Relaxed crystal structures

W7Co6 (R-3m), relaxed in PBE:
{"group": "R-3m", "cell": {"a": 4.803, "c": 25.951}, "sites": [["W", "3a", 0, 0, 0], ["W", "6c", 0, 0, 0.1644], ["W", "6c", 0, 0, 0.3471], ["W", "6c", 0, 0, 0.4508], ["Co", "18h", 0.8366, 0.1634, 0.2546]]}

ReB (P-6m2), relaxed in PBE:
{"group": "P-6m2", "cell": {"a": 2.898, "c": 2.94}, "sites": [["Re", "1a", 0, 0, 0], ["B", "1d", "1/3", "2/3", 0.5]]}

WB (P213), relaxed in PBE:
{"group": "P2_13", "cell": {"a": 4.504}, "sites": [["W", "4a", 0.1417, 0.1417, 0.1417], ["B", "4a", 0.8488, 0.8488, 0.8488]]}

W5FeB4 (P4/m), relaxed in PBE:
{"group": "P4/m", "cell": {"a": 5.92, "c": 3.17}, "sites": [["Fe", "1a", 0, 0, 0], ["W", "1c", 0.5, 0.5, 0], ["W", "4k", 0.1691, 0.6812, 0.5], ["B", "4j", 0.3859, 0.8887, 0]]}
